Relaxed structures from a DFT study of interstitial Al in Al8Mo3 (C2/m)

They can include metastable forms and reference structures, such as a clean host or a free molecule. Learned potentials proposed many of the starting structures, and made any amorphous part.

A periodic cell (72 Al and 27 Mo atoms), relaxed in r2SCAN:
99
Lattice="0 10.8969 0 7.2788 0 9.8477 6.4837 -5.4485 -9.8477" pbc="T T T"
Al 5.781 -3.632 -8.08
Al 5.781 0 -8.08
Al 5.781 3.632 -8.08
Al 7.669 -1.816 -7.114
Al 7.669 1.816 -7.114
Al 7.669 5.449 -7.114
Mo 4.969 -1.816 -6.492
Mo 4.969 1.816 -6.492
Mo 4.969 5.449 -6.492
Al 6.825 -3.632 -5.335
Al 6.825 0 -5.335
Al 6.825 3.632 -5.335
Al 8.834 -1.816 -4.512
Al 4.246 0 -4.512
Al 8.834 1.816 -4.512
Al 4.246 3.632 -4.512
Al 8.834 5.448 -4.512
Al 4.246 7.265 -4.512
Mo 10.689 -3.632 -3.356
Mo 6.102 -1.816 -3.356
Mo 10.689 0 -3.356
Mo 6.102 1.816 -3.356
Mo 10.689 3.632 -3.356
Mo 6.102 5.448 -3.356
Al 7.99 -3.632 -2.734
Al 3.402 -1.816 -2.734
Al 7.99 0 -2.734
Al 3.402 1.816 -2.734
Al 7.99 3.632 -2.734
Al 3.402 5.449 -2.734
Al 9.878 -1.816 -1.768
Al 5.29 0 -1.768
Al 9.878 1.816 -1.768
Al 5.29 3.632 -1.768
Al 9.878 5.449 -1.768
Al 5.29 7.265 -1.768
Al 11.844 -3.632 -0.888
Al 7.257 -1.816 -0.888
Al 2.669 0 -0.888
Al 11.844 0 -0.888
Al 7.257 1.816 -0.888
Al 2.669 3.632 -0.888
Al 11.844 3.632 -0.888
Al 7.257 5.448 -0.888
Al 2.669 7.265 -0.888
Mo 9.175 -3.632 0
Mo 4.588 -1.816 0
Mo 0 0 0
Mo 9.175 0 0
Mo 4.588 1.816 0
Mo 0 3.632 0
Mo 9.175 3.632 0
Mo 4.588 5.449 0
Mo 0 7.265 0
Al 11.093 -1.816 0.888
Al 6.506 0 0.888
Al 1.918 1.816 0.888
Al 11.093 1.816 0.888
Al 6.506 3.632 0.888
Al 1.918 5.449 0.888
Al 11.093 5.449 0.888
Al 6.506 7.265 0.888
Al 1.918 9.081 0.888
Al 8.472 -1.816 1.768
Al 3.885 0 1.768
Al 8.472 1.816 1.768
Al 3.885 3.632 1.768
Al 8.472 5.448 1.768
Al 3.885 7.265 1.768
Al 10.36 0 2.734
Al 5.772 1.816 2.734
Al 10.36 3.632 2.734
Al 5.772 5.448 2.734
Al 10.36 7.265 2.734
Al 5.772 9.081 2.734
Mo 7.661 0 3.356
Mo 3.073 1.816 3.356
Mo 7.661 3.632 3.356
Mo 3.073 5.449 3.356
Mo 7.661 7.265 3.356
Mo 3.073 9.081 3.356
Al 9.516 -1.816 4.512
Al 4.929 0 4.512
Al 9.516 1.816 4.512
Al 4.929 3.632 4.512
Al 9.516 5.449 4.512
Al 4.929 7.265 4.512
Al 6.938 1.816 5.335
Al 6.938 5.449 5.335
Al 6.938 9.081 5.335
Mo 8.793 0 6.492
Mo 8.793 3.632 6.492
Mo 8.793 7.265 6.492
Al 6.094 0 7.114
Al 6.094 3.632 7.114
Al 6.094 7.265 7.114
Al 7.982 1.816 8.08
Al 7.982 5.448 8.08
Al 7.982 9.081 8.08

A periodic cell (73 Al and 27 Mo atoms), relaxed in r2SCAN:
100
Lattice="0 10.8969 0 7.2788 0 9.8477 6.4837 -5.4485 -9.8477" pbc="T T T"
Al 5.699 0 -8.166
Al 5.788 -3.644 -8.1
Al 5.788 3.643 -8.1
Al 7.677 5.448 -7.176
Al 7.661 -1.823 -7.108
Al 7.661 1.823 -7.107
Mo 4.92 -1.845 -6.52
Mo 4.92 1.845 -6.519
Mo 4.963 5.448 -6.494
Al 6.389 -0.001 -5.605
Al 6.778 -3.694 -5.37
Al 6.778 3.694 -5.37
Al 8.907 -2.284 -4.522
Al 4.132 0 -4.482
Al 8.906 2.287 -4.521
Al 4.234 3.635 -4.522
Al 8.845 5.449 -4.523
Al 4.234 7.262 -4.522
Al 8.323 0.002 -4.367
Mo 6.21 -1.772 -3.386
Mo 10.706 -0.001 -3.357
Mo 6.211 1.772 -3.386
Mo 6.113 5.448 -3.36
Mo 10.729 -3.667 -3.345
Mo 10.729 3.667 -3.345
Al 3.412 -1.837 -2.718
Al 3.412 1.836 -2.717
Al 3.411 5.448 -2.736
Al 7.99 -3.706 -2.63
Al 7.989 3.706 -2.629
Al 7.887 -0.001 -2.13
Al 9.886 -1.839 -1.755
Al 5.217 0 -1.795
Al 9.884 1.839 -1.756
Al 5.264 3.625 -1.806
Al 5.263 7.272 -1.806
Al 9.919 5.449 -1.726
Al 11.87 -3.638 -0.882
Al 2.672 0 -0.888
Al 11.845 0 -0.892
Al 2.673 3.647 -0.887
Al 11.87 3.638 -0.882
Al 2.673 7.249 -0.887
Al 7.222 -1.963 -0.791
Al 7.222 1.962 -0.791
Al 7.231 5.449 -0.838
Mo 4.591 1.831 0
Mo 9.172 3.655 0.019
Mo 4.587 5.448 -0.005
Mo 9.172 7.241 0.02
Mo 4.591 9.065 0
Mo 9.185 0 0.055
Al 11.078 -1.841 0.877
Al 6.516 0 0.865
Al 1.915 1.826 0.863
Al 11.078 1.84 0.877
Al 6.474 3.68 0.946
Al 1.898 5.448 0.891
Al 11.095 5.448 0.889
Al 6.474 7.217 0.947
Al 1.915 9.07 0.864
Al 3.908 0 1.721
Al 8.465 -1.836 1.788
Al 8.465 1.836 1.788
Al 3.871 3.63 1.751
Al 8.471 5.448 1.799
Al 3.87 7.267 1.751
Al 10.32 0 2.711
Al 5.777 1.805 2.718
Al 10.338 3.654 2.726
Al 10.338 7.242 2.726
Al 5.777 9.092 2.718
Al 5.755 5.448 2.782
Mo 3.092 1.776 3.305
Mo 3.099 5.448 3.331
Mo 3.092 9.122 3.306
Mo 7.662 0 3.354
Mo 7.644 3.637 3.379
Mo 7.644 7.26 3.379
Al 9.512 -1.837 4.501
Al 4.958 0 4.499
Al 9.512 1.837 4.501
Al 4.955 3.606 4.515
Al 9.508 5.448 4.52
Al 4.955 7.291 4.516
Al 6.949 1.808 5.336
Al 6.949 9.089 5.336
Al 6.936 5.448 5.354
Mo 8.831 0 6.482
Mo 8.812 3.634 6.489
Mo 8.812 7.262 6.488
Al 6.136 0 7.122
Al 6.11 3.625 7.124
Al 6.11 7.272 7.124
Al 7.997 1.817 8.066
Al 7.987 5.448 8.072
Al 7.997 9.079 8.066
Mo 7.288 0 9.828
Mo 7.28 3.625 9.833
Mo 7.28 7.272 9.833

A periodic cell (73 Al and 27 Mo atoms), relaxed in r2SCAN:
100
Lattice="0 10.8969 0 7.2788 0 9.8477 6.4837 -5.4485 -9.8477" pbc="T T T"
Mo 6.481 -1.812 -9.842
Mo 6.481 1.816 -9.842
Al 5.788 -3.628 -8.085
Al 5.773 0.002 -8.088
Al 5.788 3.631 -8.085
Al 7.659 -1.802 -7.106
Al 7.659 1.806 -7.106
Al 7.669 5.45 -7.127
Mo 4.962 -1.821 -6.498
Mo 4.962 1.824 -6.498
Mo 4.98 5.45 -6.505
Al 6.831 -3.624 -5.346
Al 6.804 0.002 -5.331
Al 6.831 3.628 -5.346
Al 4.152 0.001 -4.737
Al 4.277 3.71 -4.574
Al 4.277 7.19 -4.574
Al 8.861 -1.861 -4.548
Al 8.861 1.864 -4.547
Al 8.847 5.45 -4.536
Mo 10.711 -3.638 -3.366
Mo 10.71 0.002 -3.358
Mo 10.711 3.642 -3.366
Mo 6.109 5.45 -3.369
Mo 6.074 -1.755 -3.288
Mo 6.074 1.758 -3.288
Al 3.321 -2.068 -2.852
Al 8.147 0.002 -2.914
Al 3.321 2.072 -2.852
Al 8.008 -3.655 -2.793
Al 8.008 3.658 -2.793
Al 3.398 5.45 -2.728
Al 4.299 0.002 -2.322
Al 9.913 -1.831 -1.769
Al 9.912 1.834 -1.769
Al 5.295 3.645 -1.762
Al 9.884 5.45 -1.784
Al 5.295 7.255 -1.762
Al 6.34 0.002 -1.304
Al 11.858 -3.64 -0.891
Al 11.84 0.002 -0.88
Al 2.663 3.649 -0.866
Al 11.858 3.643 -0.891
Al 7.269 5.45 -0.89
Al 2.663 7.251 -0.866
Al 7.371 -2.065 -0.835
Al 7.371 2.069 -0.835
Al 2.517 0.002 -0.749
Mo 4.624 -1.762 -0.057
Mo 4.624 1.765 -0.056
Mo 9.149 0.002 -0.012
Mo 9.203 3.663 0.015
Mo 4.584 5.45 0.008
Mo 13.756 5.45 0.005
Mo 9.203 7.237 0.015
Al 11.095 -1.826 0.876
Al 11.095 1.83 0.876
Al 1.911 1.857 0.913
Al 6.479 3.674 0.936
Al 11.107 5.45 0.882
Al 1.915 5.45 0.904
Al 6.479 7.226 0.936
Al 1.911 9.043 0.913
Al 6.534 0.002 1.075
Al 8.487 -1.835 1.786
Al 3.881 0.001 1.764
Al 8.487 1.838 1.786
Al 3.882 3.619 1.762
Al 8.47 5.45 1.785
Al 3.882 7.282 1.762
Al 10.334 0.002 2.664
Al 10.361 3.651 2.71
Al 10.361 7.249 2.71
Al 5.757 1.84 2.764
Al 5.745 5.45 2.765
Al 5.757 9.06 2.764
Mo 7.664 0.002 3.381
Mo 3.061 1.818 3.368
Mo 7.65 3.641 3.372
Mo 3.064 5.45 3.364
Mo 7.65 7.259 3.372
Mo 3.061 9.082 3.368
Al 9.497 -1.85 4.469
Al 4.939 0.002 4.515
Al 9.497 1.854 4.47
Al 4.935 3.636 4.522
Al 9.49 5.45 4.502
Al 4.935 7.264 4.523
Al 6.932 1.824 5.341
Al 6.915 5.45 5.342
Al 6.932 9.076 5.34
Mo 8.874 0.002 6.49
Mo 8.754 3.674 6.479
Mo 8.754 7.227 6.479
Al 6.114 0.002 7.112
Al 6.094 3.634 7.124
Al 6.094 7.266 7.124
Al 7.969 1.828 8.063
Al 7.969 5.45 8.105
Al 7.969 9.072 8.064
